Relaxed structures: Pnma GeSe(001) on I41/a CaWO4(001)

2 cells of GeSe(001) on 3 of CaWO4(001), with [010] along [110]; the film is strained by +1.6% and −2.5% in the plane and +1.4% along its normal. The learned potential PET-MAD placed the film on the substrate, for up to three pairs of terminations. DFT then relaxed up to 6 Å on each side of the interface, with the rest of the substrate held and the rest of the film rigid, and the same atoms of each slab alone.

The interface (21 Ca, 40 Ge, 84 O, 40 Se and 21 W atoms), relaxed in r2SCAN+rVV10:
206
Lattice="5.2217 5.2217 0 -10.4434 5.2217 0 0 0 57.6" pbc="T T F"
O -0.893 1.166 6.777
O -4.334 4.069 6.777
O 0.888 4.069 6.777
O -6.114 6.388 6.777
O -0.893 6.388 6.777
O -4.334 9.291 6.777
W -0.005 0.004 7.761
Ca -2.615 2.612 7.785
Ca 2.607 2.612 7.785
W -5.226 5.226 7.761
W -0.005 5.226 7.761
Ca -2.615 7.833 7.785
O -6.515 4.314 8.661
O -1.293 4.314 8.661
O 3.929 4.314 8.661
O -9.156 6.133 8.663
O -3.934 6.133 8.663
O 1.287 6.133 8.663
O -1.254 1.751 9.575
O -3.97 3.473 9.577
O 1.252 3.473 9.577
O -6.475 6.973 9.575
O -1.254 6.973 9.575
O -3.97 8.695 9.577
W -5.223 2.611 10.524
W -0.001 2.611 10.524
Ca -7.834 5.222 10.516
Ca -2.612 5.222 10.516
Ca 2.609 5.222 10.516
W -5.223 7.832 10.524
O 0.816 1.363 11.503
O -6.039 3.86 11.503
O -0.817 3.86 11.503
O -4.405 6.584 11.503
O 0.816 6.584 11.503
O -6.039 9.082 11.503
O -1.793 1.351 12.388
O -3.429 3.87 12.388
O 1.793 3.87 12.388
O -7.014 6.573 12.388
O -1.793 6.573 12.388
O -3.429 9.092 12.388
Ca 0 0 13.366
W -2.611 2.611 13.366
W 2.611 2.611 13.366
Ca -5.222 5.222 13.366
Ca 0 5.222 13.366
W -2.611 7.832 13.366
O 1.351 1.793 14.344
O -6.573 3.429 14.344
O -1.351 3.429 14.344
O -3.87 7.014 14.344
O 1.351 7.014 14.344
O -6.573 8.651 14.344
O -1.351 0.818 15.203
O -3.87 4.404 15.203
O 1.351 4.404 15.203
O -6.573 6.04 15.203
O -1.351 6.04 15.203
O -3.87 9.625 15.203
Ca -5.222 2.611 16.181
Ca 0 2.611 16.181
W -7.832 5.222 16.181
W -2.611 5.222 16.181
W 2.611 5.222 16.181
Ca -5.222 7.832 16.181
O -7.014 3.962 17.159
O -1.793 3.962 17.159
O 3.429 3.962 17.159
O -8.651 6.481 17.159
O -3.429 6.481 17.159
O 1.793 6.481 17.159
O -0.818 1.26 18.017
O -4.403 3.962 18.017
O 0.818 3.962 18.017
O -6.04 6.481 18.017
O -0.818 6.481 18.017
O -4.403 9.184 18.017
W 0 0 18.995
Ca -2.611 2.611 18.995
Ca 2.611 2.611 18.995
W -5.222 5.222 18.995
W 0 5.222 18.995
Ca -2.611 7.832 18.995
O -6.481 4.404 19.973
O -1.26 4.404 19.973
O 3.962 4.403 19.973
O -9.184 6.04 19.973
O -3.962 6.04 19.973
O 1.26 6.04 19.973
O -1.237 1.788 20.845
O -3.983 3.436 20.838
O -6.455 7.008 20.836
O -1.236 7.014 20.845
O -3.986 8.65 20.845
O 1.237 3.43 20.854
W -5.217 2.615 21.834
W -0.001 2.606 21.842
Ca -7.835 5.21 21.817
Ca -2.601 5.236 21.818
Ca 2.611 5.215 21.821
W -5.223 7.826 21.837
O 0.878 1.359 22.79
O -6.088 3.862 22.787
O -0.87 3.858 22.794
O -4.34 6.582 22.784
O 0.885 6.588 22.779
O -6.097 9.081 22.78
O -1.687 1.345 23.641
O -3.524 3.912 23.625
O -6.897 6.544 23.608
O 1.707 3.873 23.683
O -1.68 6.558 23.67
O -3.53 9.111 23.661
W -2.594 2.647 24.53
Ca -5.212 5.226 24.567
Ca 0.028 5.24 24.575
Ca 5.198 5.201 24.562
W -7.826 7.783 24.554
W -2.603 7.84 24.573
O 1.52 1.59 25.544
O -1.474 3.567 25.547
O 1.457 7.019 25.537
O -6.685 3.52 25.57
O -3.75 6.954 25.575
O -6.637 8.602 25.567
Ge -1.364 1.309 27.449
Ge 1.224 4.035 27.453
Se -2.966 2.955 28.553
Se -0.417 5.619 28.59
Se 0.589 2.049 28.84
Se 3.172 4.613 28.924
Ge -8.028 5.433 29.13
Ge -5.443 8.012 29.137
Ge -1.433 4.02 30.307
Ge 1.171 6.652 30.305
Se -4.262 9.481 30.837
Se -5.81 3.2 30.869
Se -3.212 5.785 30.87
Se -6.876 6.852 30.878
Ge -0.849 0.841 31.543
Ge 1.757 3.441 31.544
Ge -4.708 4.693 32.614
Ge -2.095 7.296 32.592
Se 3.295 4.526 33.237
Se 0.681 1.91 33.253
Se -2.96 2.943 33.344
Se -0.349 5.554 33.344
Ge -7.999 5.376 33.834
Ge -5.388 7.987 33.834
Ge -1.473 4.07 35.071
Ge 1.138 6.681 35.071
Se -6.876 6.86 35.559
Se -4.265 9.471 35.559
Se -5.862 3.222 35.665
Se -3.251 5.833 35.665
Ge -0.825 0.784 36.146
Ge 1.785 3.394 36.146
Ge -4.74 4.706 37.388
Ge -2.129 7.316 37.388
Se 0.666 1.913 37.871
Se 3.276 4.523 37.871
Se -2.96 2.943 37.978
Se -0.349 5.554 37.978
Ge -7.999 5.376 38.468
Ge -5.388 7.987 38.468
Ge -1.473 4.07 39.705
Ge 1.138 6.681 39.705
Se -6.876 6.86 40.193
Se -4.265 9.471 40.193
Se -5.862 3.222 40.3
Se -3.251 5.833 40.3
Ge -0.825 0.784 40.78
Ge 1.785 3.394 40.78
Ge -4.74 4.706 42.022
Ge -2.129 7.316 42.022
Se 0.666 1.913 42.505
Se 3.276 4.523 42.505
Se -2.96 2.943 42.612
Se -0.349 5.554 42.612
Ge -7.999 5.376 43.102
Ge -5.388 7.987 43.102
Ge -1.473 4.07 44.339
Ge 1.138 6.681 44.339
Se -6.876 6.86 44.827
Se -4.265 9.471 44.827
Se -5.862 3.222 44.934
Se -3.251 5.833 44.934
Ge -0.804 0.777 45.52
Ge 1.806 3.388 45.52
Ge -4.78 4.752 46.632
Ge -2.169 7.363 46.632
Se 0.703 1.883 47.234
Se 3.314 4.493 47.234
Se -2.985 2.961 47.292
Se -0.374 5.572 47.292
Ge -7.967 5.328 47.844
Ge -5.357 7.939 47.844
Ge -1.482 4.071 48.987
Ge 1.129 6.682 48.987
Se -5.911 3.281 49.439
Se -3.3 5.892 49.439
Se -6.92 6.889 49.552
Se -4.309 9.5 49.552
Ge -5.328 5.311 50.824
Ge -2.717 7.922 50.824

The strained slab of Pnma GeSe(001) alone (40 Ge and 40 Se atoms), relaxed in r2SCAN+rVV10:
80
Lattice="5.2217 5.2217 0 -10.4434 5.2217 0 0 0 38.4" pbc="T T F"
Ge -1.386 1.373 7.474
Ge 1.225 3.984 7.477
Se -2.98 2.962 8.713
Se -0.37 5.574 8.714
Se 0.606 1.991 8.899
Se 3.218 4.603 8.9
Ge -8.016 5.391 9.291
Ge -5.406 8.003 9.29
Ge -1.422 4.013 10.442
Ge 1.189 6.624 10.442
Se -5.807 3.176 11.003
Se -3.195 5.787 11.003
Se -6.879 6.865 11
Se -4.268 9.476 11
Ge -0.854 0.839 11.652
Ge 1.757 3.449 11.652
Ge -4.699 4.681 12.733
Ge -2.089 7.292 12.733
Se 0.688 1.908 13.355
Se -2.947 2.932 13.449
Se 3.299 4.519 13.355
Se -0.337 5.543 13.449
Ge -7.987 5.365 13.939
Ge -5.376 7.975 13.939
Ge -1.461 4.059 15.176
Ge 1.15 6.67 15.176
Se -6.864 6.849 15.664
Se -4.253 9.46 15.664
Se -5.85 3.211 15.771
Se -3.239 5.821 15.771
Ge -0.813 0.772 16.251
Ge 1.798 3.383 16.251
Ge -4.728 4.694 17.494
Ge -2.117 7.305 17.494
Se 0.678 1.901 17.976
Se 3.289 4.512 17.976
Se -2.947 2.932 18.083
Se -0.337 5.543 18.083
Ge -7.987 5.365 18.573
Ge -5.376 7.975 18.573
Ge -1.461 4.059 19.81
Ge 1.15 6.67 19.81
Se -6.864 6.849 20.299
Se -4.253 9.46 20.299
Se -5.85 3.211 20.405
Se -3.239 5.821 20.405
Ge -0.813 0.772 20.885
Ge 1.798 3.383 20.885
Ge -4.728 4.694 22.128
Ge -2.117 7.305 22.128
Se 0.678 1.901 22.61
Se 3.289 4.512 22.61
Se -2.947 2.932 22.717
Se -0.337 5.543 22.717
Ge -7.987 5.365 23.207
Ge -5.376 7.975 23.207
Ge -1.461 4.059 24.444
Ge 1.15 6.67 24.444
Se -6.864 6.849 24.933
Se -4.253 9.46 24.933
Se -5.85 3.211 25.039
Se -3.239 5.821 25.039
Ge -0.792 0.766 25.625
Ge 1.819 3.377 25.625
Ge -4.768 4.741 26.737
Ge -2.157 7.352 26.737
Se 0.715 1.871 27.339
Se 3.326 4.482 27.339
Se -2.973 2.95 27.398
Se -0.362 5.561 27.398
Ge -7.955 5.317 27.95
Ge -5.344 7.928 27.95
Ge -1.47 4.06 29.092
Ge 1.141 6.67 29.092
Se -5.898 3.27 29.544
Se -3.288 5.881 29.544
Se -6.908 6.878 29.658
Se -4.297 9.489 29.658
Ge -5.316 5.3 30.929
Ge -2.705 7.911 30.929
